Relaxed structures from a DFT study of an adlayer of TiCp on N/Ti-terminated TiN(100)

They can include metastable forms and reference structures, such as a clean host or a free molecule. Learned potentials proposed many of the starting structures, and made any amorphous part.

A slab (C15H15N60Ti63), relaxed in rev-vdW-DF2 with the first 60 atoms held:
153
Lattice="12.3329 0 0 -5.8037 10.882 0 0 0 25" pbc="T T F"
N 0.01 0 6
Ti 7.627 0.363 6
N 2.912 0.726 6
Ti 10.529 1.088 6
N 5.814 1.451 6
Ti 1.098 1.814 6
N 8.716 2.176 6
Ti 4 2.539 6
N -0.715 2.902 6
Ti 6.902 3.265 6
N 2.186 3.627 6
Ti 9.804 3.99 6
N 5.088 4.353 6
Ti 0.373 4.715 6
N 7.99 5.078 6
Ti 3.275 5.441 6
N -1.441 5.804 6
Ti 6.177 6.167 6
N 1.461 6.529 6
Ti -3.255 6.892 6
N 4.363 7.255 6
Ti -0.353 7.617 6
N 7.265 7.98 6
Ti 2.549 8.343 6
N -2.166 8.706 6
Ti 5.451 9.068 6
N 0.736 9.431 6
Ti -3.98 9.794 6
N 3.637 10.156 6
Ti -1.078 10.519 6
Ti 0.01 0 8.115
N 7.627 0.363 8.115
Ti 2.912 0.726 8.115
N 10.529 1.088 8.115
Ti 5.814 1.451 8.115
N 1.098 1.814 8.115
Ti 8.716 2.176 8.115
N 4 2.539 8.115
Ti -0.715 2.902 8.115
N 6.902 3.265 8.115
Ti 2.186 3.627 8.115
N 9.804 3.99 8.115
Ti 5.088 4.353 8.115
N 0.373 4.715 8.115
Ti 7.99 5.078 8.115
N 3.275 5.441 8.115
Ti -1.441 5.804 8.115
N 6.177 6.167 8.115
Ti 1.461 6.529 8.115
N -3.255 6.892 8.115
Ti 4.363 7.255 8.115
N -0.353 7.617 8.115
Ti 7.265 7.98 8.115
N 2.549 8.343 8.115
Ti -2.166 8.706 8.115
N 5.451 9.068 8.115
Ti 0.736 9.431 8.115
N -3.98 9.794 8.115
Ti 3.637 10.156 8.115
N -1.078 10.519 8.115
N 0.01 0.001 10.242
Ti 7.612 0.357 10.222
N 2.919 0.723 10.194
Ti 10.533 1.09 10.209
Ti 1.102 1.811 10.232
N 8.713 2.177 10.243
N -0.721 2.905 10.242
Ti 6.892 3.269 10.23
N 2.186 3.627 10.243
Ti 9.801 3.992 10.213
Ti 0.372 4.712 10.208
N 7.993 5.077 10.248
Ti 3.283 5.43 10.215
N -1.443 5.806 10.243
Ti 6.184 6.161 10.23
N 1.462 6.527 10.234
Ti -3.262 6.899 10.23
N 4.363 7.254 10.241
Ti -0.355 7.634 10.221
Ti 2.538 8.35 10.216
Ti 5.464 9.067 10.214
N 0.734 9.432 10.246
N 3.639 10.156 10.234
N 5.817 1.454 10.265
Ti 4.003 2.537 10.311
N 5.089 4.354 10.262
N 7.264 7.979 10.264
N -2.168 8.703 10.267
Ti -3.976 9.796 10.311
Ti -1.07 10.515 10.312
Ti 2.887 0.747 12.216
Ti 8.741 2.185 12.236
Ti -0.713 2.9 12.239
Ti 8.004 5.071 12.244
Ti -1.436 5.778 12.236
Ti 1.459 6.529 12.216
Ti 4.35 7.262 12.227
Ti 3.635 10.157 12.217
Ti 12.258 0.02 12.271
Ti 5.908 1.48 12.33
Ti 2.128 3.691 12.269
Ti 5.1 4.392 12.293
Ti 7.235 7.953 12.288
Ti -2.151 8.612 12.332
Ti 0.784 9.401 12.299
N 7.654 0.373 12.374
N 10.519 1.093 12.397
N 1.08 1.823 12.427
N 3.98 2.543 12.396
N 6.92 3.27 12.403
N 9.805 3.99 12.386
N 0.364 4.722 12.397
N 3.268 5.46 12.361
N 6.174 6.17 12.409
N -3.251 6.876 12.405
N -0.35 7.589 12.372
N 2.565 8.333 12.365
N 5.431 9.065 12.362
N -3.992 9.813 12.397
N -1.059 10.508 12.399
Ti 3.691 2.287 14.338
H 1.613 8.863 14.314
Ti -3.906 10.236 14.333
Ti -1.125 10.552 14.387
H 5.289 4.936 14.794
H 6.729 7.688 14.898
C 0.847 9.336 14.94
H 5.398 10.051 14.946
H 2.588 5.121 14.952
H 7.526 0.484 15.322
C 4.62 4.227 15.291
H -0.578 7.645 15.324
C 3.201 4.347 15.407
C 7.074 8.613 15.366
C 6.362 9.852 15.408
C -0.236 8.647 15.568
C 0.978 10.612 15.567
C 5.037 3.125 16.099
H 6.062 2.794 16.24
C -4.091 8.748 16.175
C -5.242 10.737 16.248
C 2.754 3.325 16.283
H -3.353 7.972 16.358
H 0.29 0.885 16.47
H 1.718 3.137 16.562
C -0.757 9.492 16.573
C -0.009 10.7 16.572
C 3.88 2.578 16.714
C -4.09 10.059 16.722
H 5.652 0.656 17.247
H -1.572 9.248 17.246
H 3.847 1.736 17.398
H -3.343 10.481 17.387

A slab (C15H15N60Ti63), relaxed in rev-vdW-DF2 with the first 60 atoms held:
153
Lattice="12.3329 0 0 -5.8037 10.882 0 0 0 25" pbc="T T F"
N 0.01 0 6
Ti 7.627 0.363 6
N 2.912 0.726 6
Ti 10.529 1.088 6
N 5.814 1.451 6
Ti 1.098 1.814 6
N 8.716 2.176 6
Ti 4 2.539 6
N -0.715 2.902 6
Ti 6.902 3.265 6
N 2.186 3.627 6
Ti 9.804 3.99 6
N 5.088 4.353 6
Ti 0.373 4.715 6
N 7.99 5.078 6
Ti 3.275 5.441 6
N -1.441 5.804 6
Ti 6.177 6.167 6
N 1.461 6.529 6
Ti -3.255 6.892 6
N 4.363 7.255 6
Ti -0.353 7.617 6
N 7.265 7.98 6
Ti 2.549 8.343 6
N -2.166 8.706 6
Ti 5.451 9.068 6
N 0.736 9.431 6
Ti -3.98 9.794 6
N 3.637 10.156 6
Ti -1.078 10.519 6
Ti 0.01 0 8.115
N 7.627 0.363 8.115
Ti 2.912 0.726 8.115
N 10.529 1.088 8.115
Ti 5.814 1.451 8.115
N 1.098 1.814 8.115
Ti 8.716 2.176 8.115
N 4 2.539 8.115
Ti -0.715 2.902 8.115
N 6.902 3.265 8.115
Ti 2.186 3.627 8.115
N 9.804 3.99 8.115
Ti 5.088 4.353 8.115
N 0.373 4.715 8.115
Ti 7.99 5.078 8.115
N 3.275 5.441 8.115
Ti -1.441 5.804 8.115
N 6.177 6.167 8.115
Ti 1.461 6.529 8.115
N -3.255 6.892 8.115
Ti 4.363 7.255 8.115
N -0.353 7.617 8.115
Ti 7.265 7.98 8.115
N 2.549 8.343 8.115
Ti -2.166 8.706 8.115
N 5.451 9.068 8.115
Ti 0.736 9.431 8.115
N -3.98 9.794 8.115
Ti 3.637 10.156 8.115
N -1.078 10.519 8.115
N 0.008 0.002 10.241
Ti 7.624 0.371 10.211
N 2.908 0.719 10.242
Ti 10.523 1.09 10.218
N 5.812 1.451 10.243
Ti 1.1 1.815 10.216
Ti 4.003 2.543 10.232
N -0.718 2.902 10.239
N 2.187 3.626 10.243
Ti 9.792 3.989 10.22
N 5.093 4.361 10.196
Ti 0.382 4.717 10.211
N -1.442 5.803 10.242
Ti -3.269 6.896 10.224
Ti -0.348 7.612 10.218
Ti 2.553 8.332 10.22
N -2.164 8.705 10.241
Ti 5.461 9.057 10.224
N 0.737 9.429 10.239
Ti -3.987 9.782 10.231
N 3.637 10.155 10.242
Ti -1.078 10.522 10.216
N 8.715 2.176 10.261
Ti 6.898 3.266 10.31
N 7.992 5.079 10.265
Ti 3.277 5.439 10.31
Ti 6.184 6.178 10.313
N 1.461 6.528 10.261
N 4.362 7.257 10.264
N 7.265 7.981 10.251
Ti -0.003 0.019 12.229
Ti 2.914 0.729 12.239
Ti -0.734 2.903 12.228
Ti 5.069 4.323 12.216
Ti -1.423 5.803 12.231
Ti -2.144 8.703 12.229
Ti 0.746 9.416 12.228
Ti 3.629 10.173 12.231
Ti 5.792 1.364 12.272
Ti 8.739 2.153 12.285
Ti 2.12 3.567 12.272
Ti 8.084 5.094 12.328
Ti 1.43 6.539 12.287
Ti 4.333 7.345 12.328
Ti 7.295 8.029 12.308
N 7.626 0.343 12.362
N 10.523 1.09 12.396
N 1.086 1.803 12.399
N 3.988 2.518 12.426
N 6.882 3.252 12.395
N 9.816 3.992 12.401
N 0.356 4.705 12.361
N 3.273 5.418 12.395
N 6.187 6.184 12.398
N -3.225 6.899 12.377
N -0.349 7.613 12.396
N 2.545 8.355 12.4
N 5.444 9.097 12.378
N -3.969 9.813 12.361
N -1.082 10.503 12.399
Ti 6.485 3.345 14.336
Ti 3.537 5.12 14.337
H -4.519 8.871 14.316
Ti 6.15 6.123 14.385
H 9.085 1.699 14.845
H 0.871 6.67 14.823
H 6.75 0.32 14.94
H 0.728 3.964 14.943
C 7.348 8.101 14.942
C 8.161 2.026 15.329
C 1.589 6.006 15.313
H -3.282 6.691 15.328
H 5.309 8.96 15.325
C 6.94 1.285 15.403
C 1.494 4.582 15.404
C 8.045 7.025 15.571
C 6.07 8.223 15.57
C 8.018 3.192 16.141
C 2.686 6.428 16.124
C 6.06 1.993 16.263
H 8.783 3.946 16.306
C 2.526 4.138 16.271
H 3.001 7.456 16.28
H 5.042 1.698 16.51
H 2.733 3.102 16.531
C 7.205 6.498 16.576
C 5.99 7.234 16.575
C 6.722 3.162 16.72
C 3.256 5.27 16.718
H 5.153 7.084 17.249
H 7.457 5.686 17.25
H 6.298 3.898 17.395
H 4.102 5.241 17.397

A slab (C15H15N60Ti63), relaxed in rev-vdW-DF2 with the first 60 atoms held:
153
Lattice="12.3329 0 0 -5.8037 10.882 0 0 0 25" pbc="T T F"
N 0.01 0 6
Ti 7.627 0.363 6
N 2.912 0.726 6
Ti 10.529 1.088 6
N 5.814 1.451 6
Ti 1.098 1.814 6
N 8.716 2.176 6
Ti 4 2.539 6
N -0.715 2.902 6
Ti 6.902 3.265 6
N 2.186 3.627 6
Ti 9.804 3.99 6
N 5.088 4.353 6
Ti 0.373 4.715 6
N 7.99 5.078 6
Ti 3.275 5.441 6
N -1.441 5.804 6
Ti 6.177 6.167 6
N 1.461 6.529 6
Ti -3.255 6.892 6
N 4.363 7.255 6
Ti -0.353 7.617 6
N 7.265 7.98 6
Ti 2.549 8.343 6
N -2.166 8.706 6
Ti 5.451 9.068 6
N 0.736 9.431 6
Ti -3.98 9.794 6
N 3.637 10.156 6
Ti -1.078 10.519 6
Ti 0.01 0 8.115
N 7.627 0.363 8.115
Ti 2.912 0.726 8.115
N 10.529 1.088 8.115
Ti 5.814 1.451 8.115
N 1.098 1.814 8.115
Ti 8.716 2.176 8.115
N 4 2.539 8.115
Ti -0.715 2.902 8.115
N 6.902 3.265 8.115
Ti 2.186 3.627 8.115
N 9.804 3.99 8.115
Ti 5.088 4.353 8.115
N 0.373 4.715 8.115
Ti 7.99 5.078 8.115
N 3.275 5.441 8.115
Ti -1.441 5.804 8.115
N 6.177 6.167 8.115
Ti 1.461 6.529 8.115
N -3.255 6.892 8.115
Ti 4.363 7.255 8.115
N -0.353 7.617 8.115
Ti 7.265 7.98 8.115
N 2.549 8.343 8.115
Ti -2.166 8.706 8.115
N 5.451 9.068 8.115
Ti 0.736 9.431 8.115
N -3.98 9.794 8.115
Ti 3.637 10.156 8.115
N -1.078 10.519 8.115
N 0.012 0 10.234
N 2.912 0.726 10.243
Ti 10.514 1.082 10.222
N 5.82 1.448 10.194
Ti 1.101 1.815 10.209
Ti 4.004 2.537 10.231
N -0.719 2.902 10.243
N 2.181 3.63 10.241
Ti 9.794 3.994 10.231
N 5.088 4.353 10.243
Ti 0.37 4.717 10.213
Ti 3.274 5.438 10.208
N -1.438 5.802 10.248
Ti 6.185 6.156 10.215
N 1.459 6.532 10.243
Ti -3.247 6.887 10.23
N 4.364 7.253 10.234
Ti -0.36 7.624 10.23
N 7.265 7.98 10.241
Ti 2.547 8.36 10.222
Ti 5.439 9.075 10.216
Ti -3.967 9.792 10.215
N 3.636 10.157 10.246
Ti 7.635 0.358 10.313
N 8.719 2.179 10.266
Ti 6.904 3.261 10.311
N 7.991 5.079 10.263
N -2.167 8.705 10.264
N 0.734 9.428 10.267
Ti -1.074 10.521 10.311
Ti 0.008 0.001 12.217
Ti 5.787 1.471 12.216
Ti -0.69 2.911 12.236
Ti 2.189 3.626 12.239
Ti -1.427 5.797 12.244
Ti 1.465 6.503 12.236
Ti 4.361 7.255 12.216
Ti 7.252 7.988 12.226
Ti 2.828 0.746 12.27
Ti 8.809 2.206 12.33
Ti 5.029 4.417 12.27
Ti 8.001 5.117 12.293
Ti -2.195 8.678 12.289
Ti 0.752 9.336 12.332
Ti 3.686 10.126 12.3
N 7.647 0.351 12.399
N 10.556 1.099 12.374
N 1.088 1.818 12.397
N 3.983 2.549 12.428
N 6.881 3.268 12.396
N 9.821 3.995 12.404
N 0.374 4.715 12.386
N 3.266 5.448 12.397
N 6.169 6.185 12.36
N -3.257 6.895 12.408
N -0.349 7.601 12.405
N 2.552 8.314 12.373
N 5.467 9.058 12.365
N -4 9.791 12.362
N -1.09 10.538 12.397
Ti 4.803 0.063 14.335
Ti 6.581 3.007 14.336
H 4.513 9.584 14.314
Ti 7.58 0.394 14.388
H 8.152 5.672 14.794
H 5.45 5.828 14.949
H -2.658 8.363 14.879
C 3.75 10.061 14.94
H -4.027 10.702 14.947
H 10.435 1.209 15.31
C 7.491 4.955 15.291
H 2.322 8.375 15.336
C 6.07 5.059 15.403
C -2.326 9.291 15.353
C -3.06 10.516 15.41
C 9.691 0.458 15.561
C 2.668 9.378 15.575
C 7.918 3.858 16.099
H 8.947 3.537 16.24
C -1.158 9.439 16.16
C 3.457 0.523 16.255
C 5.633 4.034 16.28
H -0.407 8.673 16.335
H 3.168 1.547 16.488
C 8.707 0.554 16.569
H 4.599 3.834 16.558
C 2.153 10.228 16.578
C 6.766 3.298 16.712
C -1.18 10.744 16.72
H 8.568 1.395 17.24
H 1.341 9.99 17.256
H 5.363 0.292 17.388
H 6.742 2.455 17.395

A slab (C15H15N60Ti63), relaxed in rev-vdW-DF2 with the first 60 atoms held:
153
Lattice="12.3329 0 0 -5.8037 10.882 0 0 0 25" pbc="T T F"
N 0.01 0 6
Ti 7.627 0.363 6
N 2.912 0.726 6
Ti 10.529 1.088 6
N 5.814 1.451 6
Ti 1.098 1.814 6
N 8.716 2.176 6
Ti 4 2.539 6
N -0.715 2.902 6
Ti 6.902 3.265 6
N 2.186 3.627 6
Ti 9.804 3.99 6
N 5.088 4.353 6
Ti 0.373 4.715 6
N 7.99 5.078 6
Ti 3.275 5.441 6
N -1.441 5.804 6
Ti 6.177 6.167 6
N 1.461 6.529 6
Ti -3.255 6.892 6
N 4.363 7.255 6
Ti -0.353 7.617 6
N 7.265 7.98 6
Ti 2.549 8.343 6
N -2.166 8.706 6
Ti 5.451 9.068 6
N 0.736 9.431 6
Ti -3.98 9.794 6
N 3.637 10.156 6
Ti -1.078 10.519 6
Ti 0.01 0 8.115
N 7.627 0.363 8.115
Ti 2.912 0.726 8.115
N 10.529 1.088 8.115
Ti 5.814 1.451 8.115
N 1.098 1.814 8.115
Ti 8.716 2.176 8.115
N 4 2.539 8.115
Ti -0.715 2.902 8.115
N 6.902 3.265 8.115
Ti 2.186 3.627 8.115
N 9.804 3.99 8.115
Ti 5.088 4.353 8.115
N 0.373 4.715 8.115
Ti 7.99 5.078 8.115
N 3.275 5.441 8.115
Ti -1.441 5.804 8.115
N 6.177 6.167 8.115
Ti 1.461 6.529 8.115
N -3.255 6.892 8.115
Ti 4.363 7.255 8.115
N -0.353 7.617 8.115
Ti 7.265 7.98 8.115
N 2.549 8.343 8.115
Ti -2.166 8.706 8.115
N 5.451 9.068 8.115
Ti 0.736 9.431 8.115
N -3.98 9.794 8.115
Ti 3.637 10.156 8.115
N -1.078 10.519 8.115
N 0.008 0.002 10.241
Ti 7.623 0.371 10.21
N 2.908 0.719 10.242
Ti 10.523 1.089 10.217
N 5.812 1.451 10.242
Ti 1.1 1.815 10.216
Ti 4.003 2.543 10.233
N -0.718 2.902 10.239
N 2.186 3.626 10.243
Ti 9.792 3.99 10.219
N 5.092 4.361 10.195
Ti 0.382 4.717 10.211
N -1.442 5.803 10.241
Ti -3.27 6.895 10.224
Ti -0.348 7.612 10.219
Ti 2.553 8.332 10.22
N -2.164 8.705 10.242
Ti 5.461 9.057 10.224
N 0.736 9.428 10.238
Ti -3.988 9.782 10.231
N 3.637 10.155 10.242
Ti -1.078 10.522 10.217
N 8.714 2.176 10.261
Ti 6.897 3.265 10.309
N 7.991 5.078 10.265
Ti 3.277 5.439 10.31
Ti 6.184 6.179 10.313
N 1.461 6.528 10.26
N 4.362 7.257 10.264
N 7.265 7.981 10.251
Ti -0.004 0.019 12.23
Ti 2.914 0.729 12.24
Ti -0.735 2.903 12.229
Ti 5.066 4.326 12.214
Ti -1.423 5.803 12.231
Ti -2.144 8.703 12.23
Ti 0.746 9.415 12.227
Ti 3.629 10.173 12.231
Ti 5.793 1.362 12.273
Ti 8.739 2.152 12.283
Ti 2.119 3.567 12.272
Ti 8.083 5.093 12.329
Ti 1.43 6.54 12.288
Ti 4.334 7.346 12.328
Ti 7.294 8.029 12.309
N 7.626 0.343 12.362
N 10.522 1.09 12.397
N 1.086 1.803 12.399
N 3.989 2.518 12.429
N 6.881 3.252 12.395
N 9.815 3.991 12.401
N 0.355 4.705 12.361
N 3.272 5.419 12.394
N 6.187 6.184 12.398
N -3.226 6.898 12.376
N -0.349 7.613 12.396
N 2.545 8.355 12.399
N 5.444 9.097 12.379
N -3.969 9.813 12.361
N -1.082 10.502 12.399
Ti 6.458 3.336 14.333
Ti 3.53 5.129 14.338
H -4.548 8.882 14.322
Ti 6.15 6.118 14.385
H 0.899 6.748 14.806
H 6.59 0.306 14.94
H 8.975 1.598 14.894
H 0.686 4.047 14.938
C 7.338 8.1 14.947
C 1.599 6.068 15.299
H -3.27 6.705 15.289
C 6.805 1.266 15.403
C 8.057 1.956 15.366
C 1.464 4.648 15.401
H 5.296 8.931 15.372
C 8.058 7.025 15.552
C 6.068 8.198 15.595
C 2.705 6.465 16.111
C 5.933 2.007 16.246
C 7.942 3.123 16.178
C 2.481 4.182 16.273
H 3.045 7.486 16.265
H 8.731 3.847 16.362
H 4.899 1.752 16.469
H 2.658 3.142 16.541
C 7.239 6.474 16.561
C 6.016 7.198 16.589
C 6.631 3.147 16.723
C 3.239 5.296 16.716
H 7.509 5.655 17.22
H 5.193 7.03 17.275
H 6.222 3.901 17.389
H 4.081 5.247 17.399

A slab (C20H20N60Ti64), relaxed in rev-vdW-DF2 with the first 60 atoms held:
164
Lattice="12.3329 0 0 -5.8037 10.882 0 0 0 25" pbc="T T F"
N 0.01 0 6
Ti 7.627 0.363 6
N 2.912 0.726 6
Ti 10.529 1.088 6
N 5.814 1.451 6
Ti 1.098 1.814 6
N 8.716 2.176 6
Ti 4 2.539 6
N -0.715 2.902 6
Ti 6.902 3.265 6
N 2.186 3.627 6
Ti 9.804 3.99 6
N 5.088 4.353 6
Ti 0.373 4.715 6
N 7.99 5.078 6
Ti 3.275 5.441 6
N -1.441 5.804 6
Ti 6.177 6.167 6
N 1.461 6.529 6
Ti -3.255 6.892 6
N 4.363 7.255 6
Ti -0.353 7.617 6
N 7.265 7.98 6
Ti 2.549 8.343 6
N -2.166 8.706 6
Ti 5.451 9.068 6
N 0.736 9.431 6
Ti -3.98 9.794 6
N 3.637 10.156 6
Ti -1.078 10.519 6
Ti 0.01 0 8.115
N 7.627 0.363 8.115
Ti 2.912 0.726 8.115
N 10.529 1.088 8.115
Ti 5.814 1.451 8.115
N 1.098 1.814 8.115
Ti 8.716 2.176 8.115
N 4 2.539 8.115
Ti -0.715 2.902 8.115
N 6.902 3.265 8.115
Ti 2.186 3.627 8.115
N 9.804 3.99 8.115
Ti 5.088 4.353 8.115
N 0.373 4.715 8.115
Ti 7.99 5.078 8.115
N 3.275 5.441 8.115
Ti -1.441 5.804 8.115
N 6.177 6.167 8.115
Ti 1.461 6.529 8.115
N -3.255 6.892 8.115
Ti 4.363 7.255 8.115
N -0.353 7.617 8.115
Ti 7.265 7.98 8.115
N 2.549 8.343 8.115
Ti -2.166 8.706 8.115
N 5.451 9.068 8.115
Ti 0.736 9.431 8.115
N -3.98 9.794 8.115
Ti 3.637 10.156 8.115
N -1.078 10.519 8.115
Ti 7.617 0.359 10.219
Ti 10.529 1.108 10.216
N 5.813 1.45 10.247
Ti 1.09 1.816 10.216
Ti 4.001 2.528 10.218
N 2.185 3.631 10.24
Ti 0.36 4.706 10.207
N 7.988 5.076 10.209
Ti 3.291 5.451 10.216
N -1.438 5.807 10.243
N 1.459 6.526 10.239
Ti -3.254 6.893 10.225
Ti -0.357 7.639 10.218
N 7.266 7.984 10.243
Ti 2.555 8.337 10.216
N -2.161 8.716 10.245
Ti 5.448 9.052 10.207
Ti -3.959 9.801 10.218
N 3.64 10.158 10.24
N -5.796 10.879 10.239
N 2.909 0.727 10.258
N 8.714 2.174 10.257
N -0.718 2.903 10.255
Ti 6.903 3.267 10.299
Ti 9.799 3.986 10.313
N 5.086 4.35 10.256
Ti 6.175 6.161 10.313
N 4.365 7.253 10.255
N 0.738 9.429 10.258
Ti -1.076 10.523 10.348
Ti 12.322 0.004 12.224
Ti 2.166 3.641 12.228
Ti 8.019 5.128 12.242
Ti 1.473 6.513 12.225
Ti 3.658 10.146 12.228
Ti 2.836 0.758 12.3
Ti 5.813 1.45 12.277
Ti 8.743 2.088 12.32
N 3.961 2.55 12.349
Ti -0.693 2.893 12.297
Ti 4.996 4.335 12.32
Ti -1.383 5.851 12.258
Ti 4.344 7.271 12.297
Ti 7.278 8.054 12.258
Ti -2.181 8.683 12.308
Ti 0.799 9.38 12.3
N 7.654 0.334 12.351
N 10.53 1.072 12.396
N 1.086 1.821 12.401
N 6.893 3.251 12.378
N 9.802 4.012 12.401
N 0.385 4.727 12.36
N 3.259 5.435 12.396
N 6.195 6.176 12.4
N -3.24 6.917 12.354
N -0.334 7.603 12.378
N 2.56 8.336 12.4
N 5.454 9.085 12.36
N -4.002 9.804 12.376
N -1.074 10.527 12.423
H -2.687 7.86 14.346
Ti 6.916 3.291 14.371
Ti 9.537 4.188 14.362
Ti 6.474 6.026 14.362
Ti -1.083 10.525 14.416
H 4.266 1.66 14.545
H 6.721 0.185 14.551
H 0.053 2.788 14.575
H 3.896 7.881 14.57
C -2.211 8.66 14.932
H -0.061 5.459 15.018
H 6.305 9.039 15.012
C 5.201 1.829 15.149
C -0.728 3.319 15.13
C 4.732 7.442 15.125
C 6.43 1.092 15.151
H -3.943 10.054 15.345
C -0.75 4.72 15.42
H -0.176 7.785 15.381
C 5.978 8.084 15.416
C -0.929 8.54 15.588
C -2.927 9.743 15.568
H 10.375 1.629 15.927
C 10.588 2.695 15.911
H 3.821 5.563 15.926
C 4.661 6.253 15.909
C 7.278 1.661 16.136
C 5.301 2.847 16.131
H 8.266 1.298 16.4
H 4.515 3.548 16.391
C -1.77 4.946 16.382
C 6.657 7.293 16.379
C -0.877 9.528 16.598
C -2.092 10.26 16.587
C 6.581 2.742 16.733
C 9.953 3.699 16.685
C 5.845 6.168 16.684
H -2.051 5.915 16.791
H 7.644 7.504 16.789
H 3.489 0.24 17.213
H -0.021 9.741 17.236
H 9.145 3.546 17.393
H 6.09 5.385 17.394
H 6.957 3.372 17.534

A slab (C20H20N60Ti64), relaxed in rev-vdW-DF2 with the first 60 atoms held:
164
Lattice="12.3329 0 0 -5.8037 10.882 0 0 0 25" pbc="T T F"
N 0.01 0 6
Ti 7.627 0.363 6
N 2.912 0.726 6
Ti 10.529 1.088 6
N 5.814 1.451 6
Ti 1.098 1.814 6
N 8.716 2.176 6
Ti 4 2.539 6
N -0.715 2.902 6
Ti 6.902 3.265 6
N 2.186 3.627 6
Ti 9.804 3.99 6
N 5.088 4.353 6
Ti 0.373 4.715 6
N 7.99 5.078 6
Ti 3.275 5.441 6
N -1.441 5.804 6
Ti 6.177 6.167 6
N 1.461 6.529 6
Ti -3.255 6.892 6
N 4.363 7.255 6
Ti -0.353 7.617 6
N 7.265 7.98 6
Ti 2.549 8.343 6
N -2.166 8.706 6
Ti 5.451 9.068 6
N 0.736 9.431 6
Ti -3.98 9.794 6
N 3.637 10.156 6
Ti -1.078 10.519 6
Ti 0.01 0 8.115
N 7.627 0.363 8.115
Ti 2.912 0.726 8.115
N 10.529 1.088 8.115
Ti 5.814 1.451 8.115
N 1.098 1.814 8.115
Ti 8.716 2.176 8.115
N 4 2.539 8.115
Ti -0.715 2.902 8.115
N 6.902 3.265 8.115
Ti 2.186 3.627 8.115
N 9.804 3.99 8.115
Ti 5.088 4.353 8.115
N 0.373 4.715 8.115
Ti 7.99 5.078 8.115
N 3.275 5.441 8.115
Ti -1.441 5.804 8.115
N 6.177 6.167 8.115
Ti 1.461 6.529 8.115
N -3.255 6.892 8.115
Ti 4.363 7.255 8.115
N -0.353 7.617 8.115
Ti 7.265 7.98 8.115
N 2.549 8.343 8.115
Ti -2.166 8.706 8.115
N 5.451 9.068 8.115
Ti 0.736 9.431 8.115
N -3.98 9.794 8.115
Ti 3.637 10.156 8.115
N -1.078 10.519 8.115
Ti 7.617 0.359 10.218
Ti 10.529 1.108 10.216
N 5.813 1.45 10.247
Ti 1.09 1.816 10.216
Ti 4 2.528 10.219
N 2.185 3.631 10.24
Ti 0.359 4.705 10.207
N 7.988 5.076 10.21
Ti 3.291 5.451 10.216
N -1.439 5.807 10.243
N 1.458 6.526 10.239
Ti -3.254 6.893 10.225
Ti -0.358 7.639 10.218
N 7.266 7.984 10.243
Ti 2.555 8.337 10.216
N -2.161 8.716 10.245
Ti 5.447 9.051 10.208
Ti -3.959 9.801 10.217
N 3.64 10.158 10.24
N -5.796 10.878 10.239
N 2.908 0.727 10.257
N 8.714 2.173 10.257
N -0.719 2.903 10.255
Ti 6.903 3.267 10.299
Ti 9.799 3.986 10.314
N 5.086 4.35 10.256
Ti 6.174 6.161 10.313
N 4.365 7.253 10.254
N 0.738 9.429 10.258
Ti -1.077 10.523 10.347
Ti 12.321 0.003 12.224
Ti 2.166 3.64 12.228
Ti 8.018 5.129 12.243
Ti 1.472 6.513 12.225
Ti 3.657 10.145 12.228
Ti 2.836 0.759 12.301
Ti 5.813 1.449 12.277
Ti 8.742 2.087 12.321
N 3.961 2.55 12.35
Ti -0.693 2.893 12.297
Ti 4.996 4.334 12.319
Ti -1.384 5.851 12.259
Ti 4.343 7.271 12.298
Ti 7.278 8.053 12.258
Ti -2.181 8.682 12.307
Ti 0.798 9.379 12.298
N 7.654 0.334 12.35
N 10.53 1.072 12.396
N 1.086 1.82 12.4
N 6.893 3.251 12.378
N 9.801 4.011 12.401
N 0.385 4.726 12.36
N 3.258 5.434 12.395
N 6.194 6.175 12.4
N -3.241 6.917 12.353
N -0.335 7.603 12.379
N 2.558 8.336 12.399
N 5.454 9.085 12.361
N -4.003 9.803 12.375
N -1.075 10.526 12.423
H -2.68 7.851 14.344
Ti 6.914 3.29 14.371
Ti 9.536 4.186 14.363
Ti 6.46 6.024 14.363
Ti -1.097 10.53 14.416
H 6.713 0.179 14.545
H 3.856 7.854 14.545
H 4.262 1.664 14.551
H 0.061 2.8 14.57
C -2.221 8.661 14.931
H -0.068 5.47 15.016
H 6.247 9.03 15.036
C 6.429 1.088 15.145
C -0.723 3.325 15.126
C 4.69 7.415 15.105
C 5.201 1.825 15.155
H -3.971 10.041 15.302
C -0.752 4.726 15.418
H -0.185 7.809 15.42
C 5.922 8.069 15.426
C -2.957 9.742 15.547
C -0.948 8.559 15.607
H 10.391 1.629 15.924
C 10.598 2.696 15.909
H 3.783 5.519 15.869
C 4.616 6.218 15.877
C 7.284 1.652 16.125
C 5.308 2.839 16.14
H 8.274 1.287 16.381
H 4.524 3.54 16.409
C -1.772 4.946 16.381
C 6.591 7.277 16.395
C -0.921 9.556 16.61
C -2.143 10.276 16.572
C 6.593 2.732 16.732
C 9.959 3.695 16.684
C 5.786 6.14 16.674
H -2.056 5.913 16.793
H 7.567 7.494 16.825
H 3.42 0.26 17.187
H -0.078 9.783 17.259
H 9.154 3.537 17.395
H 6.026 5.353 17.382
H 6.975 3.36 17.532
